Relaxed structures from a DFT study of an N vacancy near the interface of SiO2 on Si3N4

They can include metastable forms and reference structures, such as a clean host or a free molecule. Learned potentials proposed many of the starting structures, and made any amorphous part.

A periodic cell (H11N80O75Si97, charge -1), relaxed in r2SCAN:
263
Lattice="11.3 0 0 0 11.3 0 0.0291 0.0511 25.4063" pbc="T T T"
O 6.302 10.139 0.127
Si 6.865 8.617 0.241
N 1.79 6.467 0.34
Si 3.21 9.728 0.3
O 10.494 10.582 0.318
O 8.987 5.909 0.369
N 10.716 7.858 0.42
Si 9.632 2.253 0.686
O 4.984 5.924 0.79
N 4.183 8.364 0.81
O 11.086 2.947 0.924
N 1.669 9.265 0.865
Si 1.151 2.009 1.054
Si 6.117 4.804 1.087
N 3.776 11.147 1.069
N 8.306 3.103 1.284
Si 3.473 3.827 1.319
Si 5.509 10.914 1.27
Si 10.006 6.615 1.413
N 6.267 1.045 1.596
O 2.558 2.53 1.658
N 5.084 3.514 1.717
N 9.26 0.868 1.823
N 6.626 7.961 1.826
Si 10.616 11.122 1.884
N 11.2 5.502 1.997
Si 1.522 6.129 1.964
Si 7.773 1.6 2.067
N 0.67 0.878 2.211
N 2.71 4.956 2.33
N 7.108 5.285 2.428
Si 5.03 8.416 2.376
Si 1.305 9.186 2.57
Si 5.516 2.156 2.714
Si 8.039 3.895 2.801
N 10.981 9.764 2.849
N 5.207 10.059 2.785
N 9.153 7.115 2.896
Si 3.755 11.023 2.871
Si 7.396 6.927 2.961
H 10.268 9.048 2.954
N 1.479 7.537 3.075
N 7.072 2.548 3.399
Si 10.98 4.609 3.457
H 3.616 6.903 3.486
N 2.385 10.183 3.489
N 4.306 1.264 3.613
N 0.879 3.417 3.735
N 9.492 3.837 3.734
N 4.411 7.488 3.693
Si 0.708 1.685 3.836
Si 2.385 4.234 3.849
H 9.719 1.833 4.13
N 10.474 1.256 4.465
Si 9.662 6.717 4.537
N 11.165 5.989 4.636
N 6.832 7.39 4.584
N 2.42 5.657 4.733
Si 1.351 6.912 4.736
N 1.97 1.132 4.887
N 3.447 3.516 4.975
Si 3.533 1.854 5.101
N 8.43 5.554 5.088
Si 1.913 10.703 5.094
H 7.404 2.454 5.2
Si 5.25 7.21 5.171
Si 9.017 4.021 5.458
N 0.365 10.393 5.693
Si 10.32 0.282 5.81
Si 7.792 6.838 5.93
N 9.282 7.759 5.86
N 8.055 2.709 5.951
Si 3.321 4.971 5.962
N 4.876 5.66 6.021
H 5.613 10.721 6.078
N 1.87 7.677 6.223
N 3.101 10.119 6.202
N 8.954 10.653 6.284
H 10.811 5.029 6.403
N 4.204 1.504 6.649
N 5.088 8.279 6.561
N 10.133 4.325 6.67
Si 3.373 8.514 6.816
Si 4.405 11.087 6.82
Si 9.336 9.062 6.917
N 10.778 0.828 7.335
N 2.311 5.123 7.381
Si 5.794 5.235 7.438
N 7.008 6.527 7.402
Si 0.42 10.639 7.415
Si 7.457 2.461 7.542
N 6.037 3.503 7.637
Si 1.852 6.753 7.749
N 7.725 9.134 7.759
Si 8.02 10.874 7.76
N 6.821 0.826 7.869
Si 6.347 8.119 7.875
N 10.803 9.274 7.952
Si 4.639 2.498 8.106
N 1.677 0.227 8.219
N 0.559 3.156 8.24
Si 10.232 3.78 8.253
N 3.202 7.637 8.318
Si 0.534 1.492 8.469
N 8.908 2.695 8.5
N 4.373 10.696 8.506
Si 1.943 4.014 8.64
N 3.179 2.942 8.893
N 4.904 5.487 8.861
N 0.592 6.928 8.928
Si 5.689 0.319 9.176
N 8.888 11.16 9.21
Si 0.299 8.595 9.298
Si 2.789 10.901 9.391
Si 4.315 6.968 9.459
N 5.641 8.094 9.487
Si 9.391 1.472 9.623
N 10.209 4.847 9.595
H 5.255 4.903 9.612
N 5.084 1.791 9.671
N 1.783 9.496 9.822
N 11.058 1.33 10.008
H 9.36 4.845 10.141
N 1.705 4.814 10.155
Si 0.245 5.726 10.194
N 6.469 10.62 10.29
Si 3.445 2.063 10.429
Si 8.039 11.173 10.689
N 10.94 8.743 10.876
Si 5.868 9.12 10.85
N 8.369 1.582 10.985
N 3.856 6.463 11.043
H 8.823 7.129 10.974
Si 2.921 4.961 11.349
Si 1.205 9.329 11.43
Si 0.648 1.262 11.504
N 3.687 3.422 11.685
Si 9.993 7.599 11.73
N 11.159 6.284 11.809
N 4.464 9.165 11.913
O 7.032 8.736 11.952
N 1.01 10.833 12.182
Si 3.74 7.633 12.304
N 8.664 10.779 12.264
N 2.031 8.061 12.389
Si 8.975 1.209 12.525
N 10.601 1.703 12.681
O 2.21 5.427 12.76
Si 1.146 6.65 12.897
O 5.591 4.71 12.953
Si 7.406 9.947 13.017
N 6.054 11.064 13.05
Si 4.48 3.518 13.242
N 9.597 8.182 13.298
Si 4.578 10.245 13.312
H 10.16 9 13.518
O 3.264 11.167 13.538
O 7.941 1.671 13.713
O 5.316 2.22 13.669
Si 1.67 10.842 13.742
N 4.635 7.041 13.754
Si 5.987 5.95 13.912
O 7.442 6.738 13.887
Si 6.434 1.139 13.996
Si 0.029 1.968 14.162
O 1.096 3.175 14.246
O 0.797 6.927 14.476
Si 8.4 7.935 14.496
O 0.873 0.643 14.595
O 3.548 3.772 14.611
O 1.448 9.508 14.635
N 7.544 9.429 14.663
N 4.817 9.543 14.901
Si 4.476 7.918 15.231
O 10.214 2.243 15.283
O 6.179 5.172 15.338
Si 2.204 3.327 15.424
Si 1.479 8.09 15.397
O 6.348 0.51 15.509
Si 6.255 10.168 15.642
O 2.989 7.676 15.796
O 9.114 7.744 15.937
O 2.393 1.896 16.241
O 5.566 7.404 16.352
O 1.52 4.383 16.514
Si 6.294 5.988 16.72
O 10.452 5.755 16.842
O 0.77 8.276 16.839
Si 10.232 2.001 16.861
O 8.74 1.542 17.205
Si 9.277 6.792 17.225
O 0.068 0.943 17.285
O 6.142 9.939 17.263
Si 1.677 0.901 17.356
Si 0.193 4.67 17.439
O 7.784 6.137 17.354
O 1.968 10.577 17.471
O 10.603 3.345 17.657
O 5.447 5.136 17.764
Si 1.196 9.259 18.068
O 4.675 2.782 18.362
Si 7.95 1.785 18.575
O 7.26 3.252 18.611
O 9.657 7.525 18.641
Si 5.818 10.757 18.628
O 6.814 0.695 18.74
O 2.249 1.569 18.727
Si 5.781 3.908 18.738
O 11.083 9.722 18.729
O 4.362 0.15 18.771
O 0.566 5.169 18.922
Si 3.813 1.638 19.122
O 2.057 8.384 19.17
Si 9.972 8.856 19.53
O 9.028 1.501 19.739
O 8.553 9.589 19.776
O 6.02 9.829 19.952
O 5.707 4.606 20.19
O 3.815 6.563 20.198
Si 0.717 4.99 20.515
Si 2.483 7.476 20.465
O 3.91 2.121 20.663
O 1.812 3.813 20.715
Si 7.363 9.837 20.863
O 1.308 6.448 20.968
O 10.601 8.746 21.04
Si 4.811 5.613 21.081
Si 8.951 0.987 21.267
O 10.634 4.551 21.304
Si 3.109 3.246 21.499
O 7.652 11.315 21.52
O 10.228 0.063 21.621
O 2.874 8.471 21.697
O 3.955 4.553 21.97
O 5.773 6.534 21.974
O 7.274 8.696 22.012
O 8.938 2.404 22.061
Si 10.831 9.953 22.132
O 1.108 10.264 22.367
Si 10.029 3.546 22.47
O 2.645 2.451 22.803
Si 6.8 7.391 22.874
O 11.272 2.666 22.988
Si 2.182 9.203 22.953
O 8.079 6.467 23.27
O 10.123 9.447 23.49
Si 1.393 2.923 23.677
O 9.331 4.322 23.714
O 1.433 4.606 23.745
O 1.272 8.136 23.778
O 3.665 6.542 23.996
O 3.218 9.82 24.051
Si 8.321 5.357 24.444
N 6.102 7.777 24.39
Si 2.528 5.497 24.572
H 9.535 1.812 24.723
O 1.492 1.858 24.897
O 6.905 4.763 25.017
Si 4.691 7.164 25.131
Si 9.955 9.26 25.083
O 3.348 4.231 25.173
O 8.436 8.873 25.341
Si 1.071 7.985 25.373

A periodic cell (H11N80O75Si97, net moment 1 μB), relaxed in r2SCAN:
263
Lattice="11.3 0 0 0 11.3 0 0.0291 0.0511 25.4063" pbc="T T T"
O 6.326 10.144 0.117
Si 6.889 8.622 0.23
N 1.819 6.478 0.328
Si 3.233 9.74 0.289
O 10.518 10.587 0.318
O 9.012 5.912 0.367
N 10.742 7.868 0.419
Si 9.663 2.26 0.68
O 5.003 5.935 0.789
N 4.207 8.376 0.799
O 11.114 2.957 0.93
N 1.695 9.276 0.861
Si 1.179 2.018 1.051
Si 6.139 4.816 1.081
N 3.801 11.157 1.063
N 8.332 3.107 1.272
Si 3.501 3.836 1.308
Si 5.536 10.922 1.258
Si 10.034 6.622 1.402
N 6.295 1.051 1.589
O 2.585 2.541 1.657
N 5.11 3.524 1.712
N 9.292 0.878 1.828
N 6.651 7.97 1.82
Si 10.645 11.128 1.879
N 11.233 5.514 1.986
Si 1.554 6.14 1.95
Si 7.802 1.605 2.057
N 0.699 0.887 2.212
N 2.742 4.969 2.321
N 7.132 5.292 2.426
Si 5.055 8.427 2.361
Si 1.333 9.196 2.562
Si 5.546 2.166 2.702
Si 8.065 3.902 2.784
N 5.234 10.068 2.778
Si 7.424 6.936 2.947
N 9.18 7.115 2.895
H 10.299 9.055 2.944
N 11.011 9.775 2.855
Si 3.783 11.03 2.859
N 1.508 7.548 3.065
N 7.102 2.555 3.393
Si 11.013 4.616 3.436
H 3.657 6.9 3.476
N 2.415 10.19 3.491
N 4.334 1.273 3.603
N 0.912 3.428 3.73
N 9.523 3.85 3.714
N 4.438 7.503 3.686
Si 0.738 1.698 3.826
Si 2.416 4.247 3.836
H 9.742 1.813 4.097
N 10.508 1.277 4.472
Si 9.694 6.716 4.531
N 11.197 5.993 4.629
N 6.868 7.388 4.582
N 2.45 5.67 4.724
Si 1.377 6.921 4.716
N 1.997 1.145 4.888
N 3.478 3.53 4.971
Si 3.561 1.868 5.076
N 8.474 5.549 5.113
Si 1.94 10.718 5.084
H 7.464 2.441 5.172
Si 5.282 7.226 5.156
Si 9.07 4.01 5.434
N 0.395 10.415 5.699
Si 10.348 0.302 5.809
N 8.116 2.688 5.928
Si 3.346 4.987 5.949
Si 7.827 6.842 5.925
N 9.317 7.766 5.857
N 4.897 5.684 6.016
N 1.893 7.69 6.21
N 3.113 10.138 6.223
H 5.632 10.708 6.155
N 8.992 10.661 6.286
H 10.904 4.964 6.357
N 4.237 1.521 6.633
N 10.22 4.267 6.63
N 5.114 8.294 6.556
Si 3.396 8.519 6.798
Si 4.405 11.107 6.84
Si 9.368 9.067 6.909
N 10.796 0.836 7.35
N 2.323 5.137 7.371
Si 5.83 5.262 7.416
N 7.041 6.547 7.4
Si 0.447 10.653 7.41
Si 7.504 2.47 7.508
N 6.094 3.532 7.584
Si 1.871 6.771 7.734
N 6.865 0.834 7.846
N 7.759 9.146 7.764
Si 8.061 10.879 7.755
Si 6.376 8.133 7.864
Si 4.709 2.535 8.034
N 10.838 9.293 7.961
N 1.692 0.251 8.241
Si 10.275 3.783 8.232
N 0.6 3.144 8.286
N 3.216 7.658 8.312
Si 0.536 1.49 8.494
N 8.935 2.714 8.499
Si 1.986 4.024 8.628
N 4.367 10.773 8.551
N 4.941 5.504 8.845
N 3.273 2.999 8.868
N 0.634 6.956 8.94
Si 5.747 0.348 9.156
N 8.901 11.181 9.227
Si 0.326 8.616 9.304
Si 4.334 6.98 9.439
Si 2.794 10.941 9.397
N 5.651 8.117 9.473
Si 9.371 1.501 9.639
N 5.216 1.86 9.617
H 5.318 4.941 9.6
N 10.242 4.86 9.561
N 1.818 9.546 9.874
N 11.054 1.323 10.048
H 9.341 5.002 9.995
N 1.721 4.809 10.145
Si 0.269 5.737 10.181
N 6.472 10.637 10.29
Si 3.666 2.16 10.367
Si 8.04 11.176 10.699
Si 5.862 9.133 10.841
N 10.959 8.741 10.88
N 8.351 1.594 11.001
N 3.868 6.465 11.025
H 8.837 7.132 10.957
Si 2.931 4.975 11.332
Si 1.216 9.294 11.459
Si 0.419 1.061 11.597
N 3.674 3.406 11.677
Si 10.001 7.593 11.729
N 11.173 6.281 11.799
O 7.021 8.741 11.945
N 4.451 9.169 11.901
N 0.936 10.779 12.249
Si 3.754 7.624 12.298
N 8.627 10.791 12.288
N 2.041 8.044 12.405
Si 8.888 1.216 12.563
N 10.527 1.657 12.749
O 2.224 5.413 12.749
O 5.567 4.686 12.95
Si 1.15 6.628 12.904
Si 7.373 9.937 13.03
N 6.02 11.057 13.059
Si 4.454 3.51 13.267
N 9.588 8.178 13.29
Si 4.551 10.227 13.322
H 10.165 8.978 13.535
O 3.214 11.131 13.539
O 7.874 1.689 13.746
O 5.252 2.189 13.685
N 4.64 7.029 13.737
Si 1.636 10.804 13.808
Si 5.989 5.932 13.901
O 7.44 6.72 13.857
Si 6.377 1.12 14.029
Si 11.297 1.948 14.216
O 1.103 3.118 14.215
O 0.786 6.89 14.477
Si 8.389 7.916 14.49
O 0.815 0.603 14.633
O 3.515 3.777 14.613
N 7.515 9.405 14.666
O 1.421 9.461 14.664
N 4.788 9.521 14.904
Si 4.465 7.889 15.225
O 10.206 2.287 15.329
O 6.184 5.154 15.323
Si 2.179 3.302 15.429
Si 1.467 8.037 15.423
O 6.306 0.48 15.53
Si 6.226 10.135 15.663
O 2.983 7.62 15.783
O 9.107 7.719 15.925
O 2.378 1.87 16.233
O 5.566 7.382 16.332
O 1.472 4.348 16.5
Si 6.288 5.965 16.714
O 10.434 5.735 16.849
Si 10.216 2.003 16.909
O 0.774 8.232 16.864
O 8.724 1.521 17.209
Si 9.263 6.779 17.229
O 0.059 0.943 17.297
O 6.114 9.905 17.278
Si 1.667 0.885 17.37
O 7.771 6.124 17.352
Si 0.171 4.657 17.463
O 1.953 10.561 17.459
O 10.578 3.339 17.718
O 5.427 5.111 17.74
Si 1.194 9.242 18.08
O 4.661 2.763 18.352
Si 7.928 1.768 18.579
O 7.243 3.236 18.595
O 9.642 7.522 18.636
Si 5.801 10.735 18.644
O 6.796 0.675 18.732
O 2.243 1.557 18.731
Si 5.765 3.892 18.728
O 11.078 9.709 18.722
O 4.345 0.129 18.78
O 0.583 5.177 18.924
Si 3.809 1.623 19.128
O 2.068 8.385 19.177
Si 9.963 8.852 19.53
O 9.011 1.495 19.738
O 8.548 9.592 19.768
O 6.015 9.818 19.969
O 5.705 4.602 20.172
O 3.831 6.565 20.199
Si 0.734 4.992 20.521
Si 2.501 7.476 20.473
O 3.919 2.115 20.663
O 1.831 3.815 20.711
Si 7.367 9.835 20.869
O 1.324 6.45 20.975
O 10.598 8.744 21.035
Si 4.826 5.611 21.078
Si 8.954 0.985 21.269
O 10.65 4.551 21.304
Si 3.125 3.247 21.5
O 7.655 11.313 21.525
O 10.235 0.062 21.608
O 2.898 8.476 21.697
O 3.973 4.551 21.97
O 5.8 6.524 21.966
O 7.296 8.692 22.013
O 8.953 2.403 22.06
Si 10.841 9.954 22.121
O 1.121 10.265 22.346
Si 10.045 3.543 22.469
O 2.662 2.451 22.802
Si 6.824 7.384 22.869
Si 2.199 9.216 22.944
O 11.29 2.664 22.986
O 8.105 6.466 23.267
O 10.143 9.456 23.487
Si 1.41 2.924 23.674
O 9.353 4.317 23.718
O 1.452 4.608 23.743
O 1.292 8.15 23.773
O 3.689 6.547 23.986
O 3.233 9.837 24.042
Si 8.346 5.359 24.441
N 6.127 7.777 24.384
Si 2.551 5.501 24.559
H 9.575 1.807 24.722
O 1.513 1.861 24.896
O 6.928 4.772 25.017
Si 4.712 7.17 25.121
Si 9.978 9.267 25.078
O 3.374 4.238 25.165
O 8.462 8.876 25.342
Si 1.096 7.995 25.366

A periodic cell (H11N80O75Si97, charge +1), relaxed in r2SCAN:
263
Lattice="11.3 0 0 0 11.3 0 0.0291 0.0511 25.4063" pbc="T T T"
O 6.331 10.147 0.115
Si 6.893 8.625 0.226
N 1.826 6.484 0.324
Si 3.237 9.746 0.284
O 10.522 10.591 0.32
O 9.019 5.911 0.369
N 10.747 7.874 0.421
Si 9.67 2.265 0.679
O 5.006 5.94 0.791
N 4.211 8.381 0.797
O 11.118 2.965 0.938
N 1.699 9.281 0.859
Si 1.183 2.026 1.051
Si 6.142 4.822 1.078
N 3.805 11.162 1.061
N 8.334 3.107 1.268
Si 3.506 3.841 1.305
Si 5.54 10.927 1.253
Si 10.04 6.626 1.398
N 6.299 1.054 1.589
O 2.587 2.549 1.661
N 5.115 3.529 1.712
N 9.301 0.885 1.836
N 6.656 7.975 1.821
Si 1.563 6.147 1.944
Si 10.65 11.132 1.877
N 11.242 5.522 1.984
Si 7.807 1.606 2.054
N 0.704 0.894 2.215
N 2.752 4.978 2.321
N 7.136 5.295 2.427
Si 5.058 8.433 2.355
Si 1.337 9.202 2.557
Si 5.552 2.171 2.698
Si 8.069 3.904 2.776
N 5.237 10.073 2.777
Si 7.429 6.938 2.941
N 9.185 7.111 2.9
H 10.306 9.059 2.936
N 11.016 9.781 2.86
Si 3.788 11.034 2.852
N 1.515 7.554 3.063
N 7.108 2.557 3.394
Si 11.021 4.622 3.426
H 3.67 6.899 3.473
N 2.419 10.195 3.492
N 4.337 1.278 3.601
N 0.919 3.436 3.732
N 9.531 3.857 3.704
N 4.442 7.512 3.687
Si 0.744 1.707 3.821
Si 2.423 4.256 3.832
H 9.739 1.781 4.067
N 10.516 1.293 4.483
Si 9.701 6.716 4.532
N 11.205 5.996 4.631
N 6.877 7.377 4.586
N 2.454 5.677 4.725
Si 1.38 6.927 4.708
N 1.998 1.153 4.894
N 3.481 3.537 4.974
Si 3.564 1.874 5.065
N 8.497 5.542 5.143
Si 1.944 10.725 5.076
H 7.487 2.44 5.151
Si 5.288 7.232 5.151
Si 9.096 3.998 5.421
N 0.398 10.425 5.704
Si 10.352 0.312 5.809
N 8.135 2.68 5.918
Si 3.344 4.991 5.947
Si 7.835 6.838 5.928
N 9.322 7.771 5.862
N 4.891 5.697 6.025
N 1.893 7.696 6.21
N 3.109 10.144 6.231
H 5.637 10.711 6.16
H 10.963 4.91 6.322
N 9 10.669 6.295
N 4.24 1.526 6.63
N 10.278 4.217 6.605
N 5.119 8.303 6.557
Si 3.399 8.521 6.792
Si 4.405 11.114 6.831
Si 9.369 9.07 6.908
N 10.797 0.837 7.366
N 2.303 5.136 7.372
Si 5.833 5.274 7.411
N 7.047 6.556 7.406
Si 0.455 10.653 7.404
Si 7.504 2.48 7.483
N 6.101 3.543 7.564
Si 1.871 6.778 7.729
N 6.875 0.843 7.84
N 7.766 9.158 7.779
Si 8.066 10.887 7.752
Si 6.379 8.141 7.859
Si 4.717 2.549 8.01
N 10.839 9.309 7.977
Si 10.286 3.794 8.22
N 1.692 0.248 8.256
N 3.22 7.659 8.311
N 0.594 3.128 8.365
Si 0.543 1.476 8.497
N 8.933 2.741 8.494
Si 1.99 4.03 8.636
N 4.371 10.792 8.552
N 4.948 5.505 8.846
N 3.287 3.014 8.861
N 0.644 6.98 8.954
Si 5.752 0.365 9.142
N 8.892 11.213 9.244
Si 0.338 8.633 9.307
Si 4.34 6.983 9.434
Si 2.815 10.962 9.399
N 10.246 4.88 9.544
N 5.654 8.126 9.473
Si 9.332 1.541 9.633
N 5.243 1.884 9.601
H 5.34 4.952 9.601
H 9.326 5.162 9.855
N 1.85 9.56 9.883
N 11.05 1.291 10.092
N 1.718 4.817 10.149
Si 0.274 5.752 10.175
Si 3.708 2.183 10.35
N 6.457 10.658 10.295
Si 8.013 11.204 10.702
Si 5.868 9.14 10.837
H 8.86 7.182 10.937
N 10.99 8.777 10.903
N 8.329 1.633 11.01
N 3.875 6.461 11.024
Si 2.933 4.98 11.329
Si 1.276 9.255 11.454
Si 0.025 0.707 11.612
N 3.656 3.398 11.678
Si 10.015 7.616 11.736
N 11.18 6.302 11.794
O 7.039 8.762 11.934
N 4.462 9.161 11.905
Si 3.782 7.608 12.305
N 0.973 10.779 12.254
N 8.613 10.835 12.297
N 2.065 8.037 12.42
Si 8.796 1.263 12.591
O 2.224 5.407 12.748
N 10.481 1.599 12.782
Si 1.155 6.621 12.91
O 5.563 4.663 12.956
Si 7.374 9.937 13.045
N 6.018 11.057 13.069
Si 4.434 3.507 13.274
N 9.579 8.192 13.293
Si 4.557 10.209 13.329
O 3.207 11.111 13.534
H 10.203 8.931 13.604
O 5.192 2.164 13.696
N 4.651 7.012 13.737
O 7.814 1.736 13.776
O 7.441 6.715 13.84
Si 5.998 5.913 13.904
Si 1.649 10.786 13.854
Si 6.328 1.117 14.06
Si 11.288 1.92 14.243
O 1.119 3.055 14.168
O 0.778 6.88 14.476
Si 8.38 7.906 14.496
O 0.774 0.558 14.641
O 3.494 3.787 14.612
O 1.411 9.43 14.658
N 7.506 9.399 14.674
N 4.78 9.505 14.906
Si 4.467 7.868 15.229
O 10.201 2.299 15.334
O 6.204 5.141 15.322
Si 2.165 3.282 15.42
Si 1.464 8.01 15.44
O 6.279 0.466 15.549
Si 6.213 10.118 15.685
O 2.983 7.595 15.776
O 9.103 7.709 15.922
O 2.361 1.845 16.211
O 5.572 7.368 16.324
O 1.429 4.319 16.467
Si 6.292 5.95 16.72
O 10.43 5.734 16.846
Si 10.198 2.004 16.924
O 0.774 8.222 16.872
O 8.707 1.513 17.198
Si 9.261 6.776 17.238
O 0.051 0.948 17.29
O 6.094 9.884 17.29
Si 1.659 0.879 17.377
O 7.77 6.119 17.358
O 1.941 10.556 17.448
Si 0.155 4.649 17.467
O 10.551 3.341 17.728
O 5.417 5.097 17.73
Si 1.191 9.238 18.09
O 4.653 2.754 18.347
Si 7.915 1.758 18.577
O 7.233 3.227 18.586
O 9.642 7.523 18.637
O 6.782 0.664 18.718
O 2.238 1.56 18.725
Si 5.756 3.883 18.729
O 11.072 9.708 18.718
Si 5.787 10.725 18.659
O 4.331 0.12 18.784
O 0.596 5.166 18.915
Si 3.804 1.618 19.134
O 2.074 8.386 19.176
Si 9.958 8.854 19.536
O 9.004 1.485 19.726
O 8.541 9.589 19.765
O 6.008 9.814 19.982
O 5.703 4.6 20.166
O 3.835 6.565 20.199
Si 0.74 4.99 20.52
Si 2.507 7.475 20.476
O 3.919 2.112 20.664
O 1.839 3.815 20.709
Si 7.367 9.835 20.876
O 1.324 6.451 20.965
O 10.598 8.747 21.036
Si 4.831 5.612 21.08
Si 8.954 0.986 21.264
O 10.654 4.551 21.297
Si 3.13 3.247 21.504
O 7.655 11.316 21.522
O 10.236 0.064 21.599
O 2.9 8.478 21.696
O 8.957 2.408 22.046
O 3.979 4.551 21.972
O 5.809 6.522 21.964
O 7.303 8.692 22.018
Si 10.844 9.96 22.121
O 1.124 10.27 22.34
Si 10.048 3.545 22.464
O 2.664 2.451 22.805
Si 6.83 7.383 22.869
Si 2.201 9.222 22.941
O 11.292 2.665 22.983
O 8.113 6.468 23.269
O 10.145 9.464 23.487
Si 1.41 2.927 23.672
O 9.356 4.315 23.716
O 1.454 4.611 23.74
O 1.293 8.157 23.77
O 3.694 6.55 23.982
O 3.236 9.842 24.039
Si 8.352 5.359 24.439
N 6.131 7.778 24.384
Si 2.555 5.505 24.554
H 9.587 1.805 24.723
O 1.512 1.866 24.898
O 6.933 4.777 25.018
Si 4.715 7.173 25.118
Si 9.981 9.272 25.077
O 3.377 4.242 25.163
O 8.467 8.878 25.346
Si 1.099 8.001 25.362
